Relaxed surfaces of Sc2ZnN (Cmcm)

Miller indices refer to the conventional cell with roughly a = 3.2 Å, b = 17.2 Å, c = 4.5 Å. A slab's termination, or an adsorbate's site, needn't be the most stable one. Unless it was free, the lattice is the bulk crystal's, which may come from another functional.

A (150) slab (8 N, 16 Sc and 8 Zn atoms), relaxed in RPBE:
32
Lattice="4.5168 0 0 0 11.8253 0 0 0 22.9226" pbc="T T F"
Zn 1.129 4.681 7.628
Sc 1.129 0.565 7.772
Sc 3.388 2.855 7.82
N 3.388 0.724 7.873
N 1.129 10.224 7.934
Sc 1.129 8.009 8.129
Sc 3.388 10.374 8.078
Zn 3.388 5.936 8.358
Zn 1.129 2.709 9.789
Sc 3.388 0.813 10.194
Sc 1.129 10.283 10.193
N 1.129 8.021 10.28
N 3.388 10.406 10.266
Sc 1.129 5.769 10.39
Sc 3.388 8.163 10.385
Zn 3.388 3.813 10.648
Zn 1.129 0.561 12.275
Sc 1.129 8.036 12.538
Sc 3.388 10.43 12.532
N 3.388 8.178 12.642
Sc 1.129 3.561 12.728
N 1.129 5.793 12.657
Sc 3.388 5.916 12.73
Zn 3.388 1.665 13.133
Zn 1.129 10.264 14.564
Sc 1.129 5.825 14.845
Sc 3.388 8.19 14.793
N 1.129 3.65 15.049
N 3.388 5.975 14.988
Sc 1.129 1.519 15.103
Sc 3.388 3.809 15.15
Zn 3.388 11.519 15.295

A (150) slab with N added as an adsorbate (17 N, 32 Sc and 16 Zn atoms), relaxed in RPBE with the first 32 atoms held:
65
Lattice="9.0336 0 0 0 11.8253 0 0 0 22.9226" pbc="T T F"
Zn 1.129 4.681 6.378
Zn 5.646 4.681 6.378
Sc 1.129 0.565 6.522
Sc 5.646 0.565 6.522
N 3.388 0.724 6.623
N 7.904 0.724 6.623
Sc 3.388 2.855 6.57
Sc 7.904 2.855 6.57
N 1.129 10.224 6.684
N 5.646 10.224 6.684
Sc 3.388 10.374 6.828
Sc 7.904 10.374 6.828
Sc 1.129 8.009 6.879
Sc 5.646 8.009 6.879
Zn 3.388 5.936 7.108
Zn 7.904 5.936 7.108
Zn 1.129 2.709 8.539
Zn 5.646 2.709 8.539
Sc 3.388 0.813 8.944
Sc 7.904 0.813 8.944
Sc 1.129 10.283 8.943
Sc 5.646 10.283 8.943
N 1.129 8.021 9.03
N 5.646 8.021 9.03
N 3.388 10.406 9.016
N 7.904 10.406 9.016
Sc 1.129 5.769 9.14
Sc 5.646 5.769 9.14
Sc 3.388 8.163 9.135
Sc 7.904 8.163 9.135
Zn 3.388 3.813 9.398
Zn 7.904 3.813 9.398
Zn 1.129 0.556 11.005
Zn 5.646 0.551 11.033
Sc 1.129 8.032 11.319
Sc 5.646 8.047 11.307
Sc 3.407 10.436 11.272
Sc 7.885 10.436 11.272
N 1.129 5.798 11.4
N 5.646 5.799 11.414
N 3.391 8.189 11.395
N 7.901 8.189 11.395
Sc 1.129 3.564 11.492
Sc 5.646 3.552 11.47
Sc 3.399 5.915 11.465
Sc 7.893 5.915 11.465
Zn 3.39 1.658 11.884
Zn 7.902 1.658 11.884
Zn 5.646 10.222 13.4
Zn 1.129 10.317 13.427
Sc 5.646 5.812 13.6
Sc 1.129 5.91 13.577
N 1.129 8.11 13.59
Sc 3.246 8.156 13.58
Sc 8.046 8.156 13.58
N 3.4 5.936 13.712
N 7.892 5.936 13.712
Sc 1.129 1.486 13.841
Sc 5.646 1.52 13.847
N 1.129 3.612 13.808
N 5.646 3.65 13.799
Sc 3.361 3.803 13.912
Sc 7.931 3.803 13.912
Zn 3.418 11.504 14.051
Zn 7.874 11.504 14.051

A (150) slab with N added as an adsorbate (17 N, 32 Sc and 16 Zn atoms), relaxed in RPBE with the first 32 atoms held:
65
Lattice="9.0336 0 0 0 11.8253 0 0 0 22.9226" pbc="T T F"
Zn 1.129 4.681 6.378
Zn 5.646 4.681 6.378
Sc 1.129 0.565 6.522
Sc 5.646 0.565 6.522
N 3.388 0.724 6.623
N 7.904 0.724 6.623
Sc 3.388 2.855 6.57
Sc 7.904 2.855 6.57
N 1.129 10.224 6.684
N 5.646 10.224 6.684
Sc 3.388 10.374 6.828
Sc 7.904 10.374 6.828
Sc 1.129 8.009 6.879
Sc 5.646 8.009 6.879
Zn 3.388 5.936 7.108
Zn 7.904 5.936 7.108
Zn 1.129 2.709 8.539
Zn 5.646 2.709 8.539
Sc 3.388 0.813 8.944
Sc 7.904 0.813 8.944
Sc 1.129 10.283 8.943
Sc 5.646 10.283 8.943
N 1.129 8.021 9.03
N 5.646 8.021 9.03
N 3.388 10.406 9.016
N 7.904 10.406 9.016
Sc 1.129 5.769 9.14
Sc 5.646 5.769 9.14
Sc 3.388 8.163 9.135
Sc 7.904 8.163 9.135
Zn 3.388 3.813 9.398
Zn 7.904 3.813 9.398
Zn 1.121 0.569 11.037
Zn 5.655 0.569 11.037
Sc 1.127 8.046 11.286
Sc 5.648 8.046 11.286
Sc 3.388 10.433 11.27
Sc 7.904 10.429 11.281
N 1.131 5.795 11.418
N 5.645 5.795 11.418
N 3.388 8.182 11.399
N 7.904 8.176 11.389
Sc 1.07 3.574 11.478
Sc 5.705 3.574 11.478
Sc 3.388 5.914 11.488
Sc 7.904 5.923 11.486
Zn 3.388 1.771 11.734
Zn 7.904 1.645 11.904
Zn 1.088 10.273 13.312
Zn 5.688 10.273 13.312
Sc 3.388 8.201 13.546
Sc 7.904 8.194 13.54
Sc 1.135 5.823 13.601
Sc 5.64 5.823 13.601
N 3.388 5.987 13.728
N 7.904 5.966 13.749
N 1.119 3.669 13.769
N 5.656 3.669 13.769
Sc 1.31 1.529 13.908
Sc 5.465 1.529 13.908
Sc 7.904 3.793 13.915
Sc 3.388 3.733 13.972
Zn 3.388 11.328 14.033
Zn 7.904 11.617 14.047
N 3.388 1.586 14.294
